Relaxed structures: Ge/In0.3125Al0.6875As0.9375P0.0625 on GaAs(110)

Each layer is strained to the substrate's lattice, and an alloy is one quasirandom cell.

Bulk In0.3125Al0.6875As0.9375P0.0625, strained in its (110) plane (11 Al, 15 As, 5 In and 1 P atoms), relaxed in r2SCAN+rVV10:
32
Lattice="7.9917 0 0 0 11.302 0 0 0 8.3014" pbc="T T T"
As 5.992 4.353 0.933
In 0.028 0.03 1.029
Al 3.967 0.017 1.033
As 1.999 4.246 1.048
Al 0.029 5.669 1.039
Al 3.967 5.668 1.04
As 2.093 9.757 1.027
As 5.9 9.871 1.143
As 3.896 1.429 3.013
As 0.092 1.524 3.119
Al 2.02 2.923 3.102
In 5.966 2.97 3.138
As 4.003 6.981 3.121
As 7.986 7.001 3.111
Al 2.011 8.397 3.102
Al 5.982 8.409 3.095
As 5.993 9.782 5.086
In 0.039 0.022 5.196
In 3.959 0.034 5.193
As 2.015 4.229 5.18
Al 4.012 5.633 5.192
Al 7.981 5.627 5.192
As 2.002 9.666 5.195
P 5.984 4.337 5.289
Al 5.972 2.952 7.232
As 7.981 1.587 7.256
Al 2.018 2.912 7.276
As 0.099 6.945 7.266
As 3.895 6.925 7.259
Al 2.01 8.411 7.273
In 5.981 8.43 7.286
As 4.004 1.494 7.359

A superlattice of the two layers (22 Al, 30 As, 64 Ge, 10 In and 2 P atoms), relaxed in r2SCAN:
128
Lattice="7.9917 0 0 0 11.302 0 0 0 32.5902" pbc="T T T"
Ge 1.996 9.939 0.9
Ge 3.974 0.083 1.044
Ge 2 4.256 0.979
Ge 5.993 4.281 0.963
Ge 0.012 5.66 1.05
Ge 5.997 10.027 1.029
Ge 0.023 0.087 1.063
Ge 3.985 5.662 1.058
Ge 0.009 1.536 3.024
Ge 3.987 1.533 3.015
Ge 1.999 2.943 3.027
Ge 5.994 2.934 2.997
Ge 0.005 7.196 2.967
Ge 3.992 7.197 2.97
Ge 1.998 8.618 2.97
Ge 5.994 8.607 3.013
Ge 3.997 0.1 4.999
Ge 7.991 0.101 5
Ge 1.999 4.364 5.008
Ge 5.993 4.353 4.989
Ge 3.998 5.774 4.973
Ge 7.99 5.773 4.974
Ge 1.998 9.993 4.998
Ge 5.995 9.989 5.026
Ge 0.001 1.528 6.983
Ge 3.996 1.524 6.992
Ge 1.999 2.943 7.003
Ge 5.993 2.942 6.992
Ge -0.001 7.17 6.99
Ge 3.997 7.17 6.986
Ge 1.998 8.58 6.998
Ge 5.993 8.58 7.021
Ge 0.001 0.107 8.97
Ge 3.995 0.107 8.991
Ge 1.999 4.346 9.01
Ge 5.993 4.349 8.995
Ge 0.001 5.76 8.994
Ge 3.994 5.762 8.987
Ge 1.997 9.993 9.002
Ge 5.995 9.997 9.014
Ge 3.997 1.519 10.988
Ge 7.99 1.516 10.958
Ge 1.996 2.927 11.008
Ge 5.995 2.93 10.989
Ge 0 7.164 11.002
Ge 3.995 7.178 10.984
Ge 1.994 8.587 11.015
Ge 5.997 8.585 11.019
Ge 3.998 0.125 12.994
Ge 7.988 0.119 12.953
Ge 2.006 4.355 13.002
Ge 5.984 4.351 12.983
Ge 3.996 5.766 12.975
Ge 7.991 5.76 13.011
Ge 2 10.018 13.015
Ge 5.99 10.006 13.02
Ge 0.001 1.52 14.935
Ge 5.967 2.873 14.934
Ge 2.023 2.879 14.96
Ge 0.009 7.117 15.048
Ge 3.985 7.091 15.017
Ge 2.01 8.506 14.95
Ge 5.98 8.492 14.956
Ge 3.993 1.424 15.061
As 5.993 4.291 16.936
As 1.999 4.212 17.039
Al 0.021 5.649 17.023
Al 3.976 5.648 17.012
Al 3.983 11.213 17.025
In 0.01 11.256 16.978
As 2.08 9.692 17.108
As 5.911 9.721 17.078
As 3.903 1.332 19.002
As 0.088 1.42 19.1
Al 2.017 2.819 19.075
In 5.97 2.873 19.135
Al 2.011 8.257 19.125
Al 5.983 8.278 19.064
As 4.008 6.853 19.153
As 7.983 6.873 19.151
As 5.991 9.691 21.028
As 2.015 4.108 21.166
Al 4.012 5.51 21.212
Al 7.981 5.503 21.212
As 2.003 9.567 21.187
In 0.042 11.228 21.186
In 3.956 11.242 21.183
P 5.984 4.219 21.297
Al 5.973 2.835 23.229
In 5.981 8.334 23.232
As 7.981 1.471 23.262
Al 2.016 2.796 23.259
As 0.097 6.845 23.259
As 3.896 6.823 23.257
Al 2.01 8.306 23.257
As 4.004 1.384 23.352
As 5.993 4.243 25.219
As 1.997 4.142 25.317
Al 0.025 5.56 25.323
Al 3.97 5.557 25.33
As 2.092 9.653 25.305
In 0.028 11.226 25.346
Al 3.967 11.21 25.319
As 5.899 9.762 25.4
As 3.889 1.327 27.293
Al 5.98 8.296 27.344
As 0.094 1.419 27.445
Al 2.016 2.823 27.368
In 5.963 2.859 27.42
As 4.005 6.865 27.411
As 7.985 6.895 27.386
Al 2.013 8.28 27.358
As 5.994 9.673 29.319
As 2.009 4.13 29.437
As 2.003 9.545 29.438
Al 4.014 5.53 29.494
Al 7.979 5.525 29.463
In 0.041 11.203 29.52
In 3.959 11.216 29.463
P 5.99 4.233 29.565
Al 1.999 2.848 31.544
Al 5.993 2.886 31.528
As 0.08 6.886 31.519
As 3.916 6.897 31.537
As 4.005 1.452 31.583
As 7.984 1.455 31.616
Al 1.996 8.371 31.559
In 5.997 8.436 31.588
